Relaxed crystal structures

InTaS3I (Pmmn), relaxed in r2SCAN+rVV10:
{"group": "Pmmn", "origin": 2, "cell": {"a": 4.713, "b": 5.104, "c": 13.747}, "sites": [["In", "2a", 0.25, 0.25, 0.0479], ["Ta", "2b", 0.25, 0.75, 0.2296], ["S", "2a", 0.25, 0.25, 0.2268], ["S", "2a", 0.25, 0.25, 0.7967], ["S", "2b", 0.25, 0.75, 0.0296], ["I", "2b", 0.25, 0.75, 0.4221]]}

InTaS3I (Pca21), relaxed in r2SCAN+rVV10:
{"group": "Pca2_1", "cell": {"a": 6.613, "b": 17.283, "c": 5.866}, "sites": [["In", "4a", 0.4353, 0.0742, 0.069], ["S", "4a", 0.441, 0.0591, 0.4953], ["I", "4a", 0.5239, 0.2183, -0.0459], ["Ta", "4a", 0.1246, 0.5001, -0.0818], ["S", "4a", 0.1257, 0.4105, 0.2491], ["S", "4a", 0.1255, 0.5897, 0.2503]]}

InTaS3I (P-1), relaxed in r2SCAN+rVV10:
{"group": "P-1", "cell": {"a": 6.226, "b": 6.227, "c": 12.759, "alpha": 102.13, "beta": 88.43, "gamma": 119.4}, "sites": [["Ta", "2i", 0.3603, 0.6396, 0], ["S", "2i", 0.4177, 0.0715, 0.1157], ["S", "2i", 0.0338, 0.4555, 0.1158], ["S", "2i", 0.6894, 0.7289, 0.121], ["In", "2i", 0.0838, 0.1472, 0.194], ["I", "2i", 0.1549, 0.2879, 0.4069]]}

InTaS3I (P21/m), relaxed in r2SCAN+rVV10:
{"group": "P2_1/m", "cell": {"a": 12.976, "b": 3.632, "c": 9.21, "beta": 136.23}, "sites": [["Ta", "2e", 0.1111, 0.25, 0.0133], ["In", "2e", 0.3626, 0.75, 0.0307], ["S", "2e", 0.1605, 0.75, 0.2408], ["S", "2e", 0.3862, 0.25, 0.2427], ["S", "2e", 0.9189, 0.25, 0.2066], ["I", "2e", 0.685, 0.75, 0.277]]}

InTaS3I (Pc), relaxed in r2SCAN+rVV10:
{"group": "Pc", "cell": {"a": 17.331, "b": 6.609, "c": 5.841, "beta": 90}, "sites": [["In", "2a", 0.0742, 0.1834, 0.069], ["S", "2a", 0.0544, 0.1933, 0.4992], ["I", "2a", 0.2172, 0.2701, 0.9435], ["In", "2a", 0.9204, 0.3168, 0.424], ["S", "2a", 0.9403, 0.3067, 0.9939], ["I", "2a", 0.7779, 0.2276, 0.5528], ["Ta", "2a", 0.4983, 0.8741, 0.9076], ["Ta", "2a", 0.4984, 0.3751, 0.9081], ["S", "2a", 0.409, 0.8755, 0.2388], ["S", "2a", 0.4086, 0.3756, 0.2399], ["S", "2a", 0.5878, 0.8757, 0.2398], ["S", "2a", 0.5881, 0.3755, 0.2389]]}

InTaS3I (P21), relaxed in r2SCAN+rVV10:
{"group": "P2_1", "cell": {"a": 17.284, "b": 5.833, "c": 6.585, "beta": 82.96}, "sites": [["In", "2a", 0.0809, 0.972, 0.5772], ["In", "2a", 0.9193, 0.1124, 0.9229], ["S", "2a", 0.0602, 1.0204, 0.96], ["S", "2a", 0.94, 0.0642, 0.5401], ["I", "2a", 0.2164, 0.0728, 0.3575], ["I", "2a", 0.784, 1.0114, 0.1432], ["Ta", "2a", 0.5001, 0.9575, 0.1255], ["Ta", "2a", 0.4999, 0.9568, 0.6252], ["S", "2a", 0.4093, 0.2888, 0.1535], ["S", "2a", 0.4092, 0.288, 0.6536], ["S", "2a", 0.5905, 0.2893, 0.0951], ["S", "2a", 0.5905, 0.2873, 0.5954]]}

InTaS3I (P2), no spin, relaxed in r2SCAN+rVV10:
{"group": "P2", "cell": {"a": 17.538, "b": 5.79, "c": 6.595, "beta": 85.98}, "sites": [["In", "1a", 0, 0.0788, 0], ["In", "1b", 0, 0, 0.5], ["S", "2e", 0.079, 0.2385, 0.2629], ["S", "2e", 0.0491, 0.742, 0.7553], ["In", "2e", 0.1442, 0.5466, 0.5022], ["I", "2e", 0.2291, 0.77, 0.2146], ["I", "2e", 0.2048, 0.2303, 0.7427], ["Ta", "2e", 0.4998, 0.1225, 0.2527], ["Ta", "1c", 0.5, 0.607, 0], ["Ta", "1d", 0.5, 0.6039, 0.5], ["S", "2e", 0.4099, 0.4479, 0.2664], ["S", "2e", 0.4098, 0.449, 0.7676], ["S", "2e", 0.4128, -0.0542, 0.0152], ["S", "2e", 0.4121, -0.0565, 0.5167]]}

InTaS3I (Cmc21), relaxed in r2SCAN+rVV10:
{"group": "Cmc2_1", "cell": {"a": 34.406, "b": 6.613, "c": 5.873}, "sites": [["In", "8b", 0.2127, 0.1843, 0], ["Ta", "4a", 0, 0.1248, 0.1455], ["Ta", "4a", 0, 0.374, 0.6472], ["S", "8b", 0.0452, 0.1242, 0.8145], ["S", "8b", 0.0449, 0.3755, 0.316], ["S", "8b", 0.2203, 0.1917, 0.5747], ["I", "8b", 0.1407, 0.2763, 0.1202]]}
